Relaxed surfaces of LiAgSeK2Te (P4/nmm)

Miller indices refer to the conventional cell with roughly a = 4.6 Å, c = 15.6 Å. A slab's termination, or an adsorbate's site, needn't be the most stable one. Unless it was free, the lattice is the bulk crystal's, which may come from another functional.

A (001) slab (2 Ag, 4 K, 2 Li, 2 Se and 2 Te atoms), relaxed in r2SCAN with the first 4 atoms held:
12
Lattice="4.6571 0 0 0 4.6571 0 0 0 28.2963" pbc="T T F"
Te 3.493 3.493 12.347
K 1.164 1.164 13.392
K 3.493 3.493 15.899
Se 1.164 1.164 16.868
K 3.493 3.493 7.877
Te 1.164 1.164 8.802
Ag 3.493 1.164 10.583
Ag 1.164 3.493 10.583
Li 3.493 1.164 18.198
Li 1.164 3.493 18.198
Se 3.493 3.493 19.538
K 1.164 1.164 20.499

A (112) slab (8 Ag, 16 K, 8 Li, 8 Se and 8 Te atoms), relaxed in r2SCAN:
48
Lattice="6.5861 0 0 0 16.6051 0 0 0 26.5892" pbc="T T F"
Te 3.293 9.249 7.832
K 3.293 1.327 7.979
K 0 10.19 8.056
Se 0 0.593 8.246
K 0 3.79 8.933
Ag 1.882 7.186 9.106
Ag 4.704 7.186 9.106
Li 1.337 15.314 9.104
Li 5.25 15.314 9.104
Te 3.293 4.696 9.286
K 3.293 12.385 9.382
Se 0 13.262 9.82
Se 3.293 15.738 10.733
Te 0 7.942 11.011
K 0 0.305 11.428
K 3.293 9.05 11.45
Ag 1.807 5.679 11.659
Ag 4.779 5.679 11.659
Li 1.636 13.934 11.785
Li 4.95 13.934 11.785
K 3.293 2.536 12.075
K 0 11.2 12.41
Te 0 3.555 12.569
Se 3.293 12.098 12.786
Se 0 14.581 13.803
Te 3.293 6.519 14.02
K 3.293 15.48 14.179
K 0 7.539 14.514
Li 1.657 12.745 14.804
Li 4.929 12.745 14.804
Ag 1.486 4.396 14.931
Ag 5.1 4.396 14.931
K 0 1.024 15.139
K 3.293 9.77 15.161
Te 3.293 2.132 15.578
Se 0 10.942 15.857
Se 3.293 13.418 16.769
K 0 14.295 17.207
Te 0 5.379 17.303
Ag 1.411 2.888 17.483
Ag 5.175 2.888 17.483
Li 1.957 11.366 17.485
Li 4.63 11.366 17.485
K 3.293 6.284 17.656
Se 3.293 9.482 18.344
K 3.293 16.49 18.533
K 0 8.748 18.61
Te 0 0.825 18.757

A (102) slab (6 Ag, 12 K, 6 Li, 6 Se and 6 Te atoms), relaxed in r2SCAN:
36
Lattice="4.6571 0 0 0 17.8636 0 0 0 27.0613" pbc="T T F"
K 3.493 17.842 8.036
K 3.493 9.658 8.129
Li 3.493 14.551 8.875
Ag 3.493 5.86 9.062
Se 1.164 15.88 9.236
Te 1.164 7.457 9.26
Te 3.493 3.114 9.415
Se 3.493 12.332 9.951
Li 1.164 13.465 10.42
Ag 1.164 4.579 10.455
K 1.164 1.149 11.155
K 1.164 10.375 11.384
K 3.493 15.555 11.843
K 3.493 7.135 12.031
Ag 3.493 3.553 12.27
Li 3.493 12.364 12.55
Se 1.164 13.551 13.23
Te 1.164 4.906 13.39
Te 3.493 0.816 13.672
Se 3.493 10.035 13.832
Li 1.164 11.222 14.511
Ag 1.164 2.169 14.791
K 1.164 16.451 15.031
K 1.164 8.031 15.218
K 3.493 13.211 15.678
K 3.493 4.574 15.906
Ag 3.493 1.143 16.607
Li 3.493 10.121 16.641
Se 1.164 11.254 17.11
Te 1.164 2.609 17.646
Se 3.493 7.706 17.825
Te 3.493 16.129 17.801
Ag 1.164 17.726 18
Li 1.164 9.035 18.187
K 1.164 13.928 18.933
K 1.164 5.744 19.025

A (100) slab (6 Ag, 12 K, 6 Li, 6 Se and 6 Te atoms), relaxed in r2SCAN:
36
Lattice="4.6571 0 0 0 15.2432 0 0 0 27.2027" pbc="T T F"
K 3.493 4.735 7.592
Te 3.493 9.484 7.649
K 3.493 13.071 7.839
Se 3.493 1.429 8.04
Li 1.164 0.525 8.128
Ag 1.164 8.08 8.213
Te 1.164 5.821 9.902
Ag 3.493 7.812 10.026
Se 1.164 13.956 10.11
Li 3.493 0.103 10.206
K 1.164 10.603 10.159
K 1.164 2.453 10.345
Ag 1.164 7.643 12.151
K 3.493 4.973 12.36
K 3.493 12.904 12.424
Li 1.164 0.006 12.467
Se 3.493 1.385 12.528
Te 3.493 9.313 12.516
Te 1.164 5.93 14.687
Se 1.164 13.858 14.675
Li 3.493 15.238 14.735
K 1.164 2.339 14.779
K 1.164 10.271 14.842
Ag 3.493 7.601 15.052
K 3.493 12.79 16.857
K 3.493 4.641 17.044
Li 1.164 15.14 16.996
Se 3.493 1.288 17.093
Ag 1.164 7.431 17.177
Te 3.493 9.422 17.3
Ag 3.493 7.163 18.99
Li 3.493 14.718 19.075
Se 1.164 13.814 19.163
K 1.164 2.172 19.363
Te 1.164 5.759 19.554
K 1.164 10.508 19.611
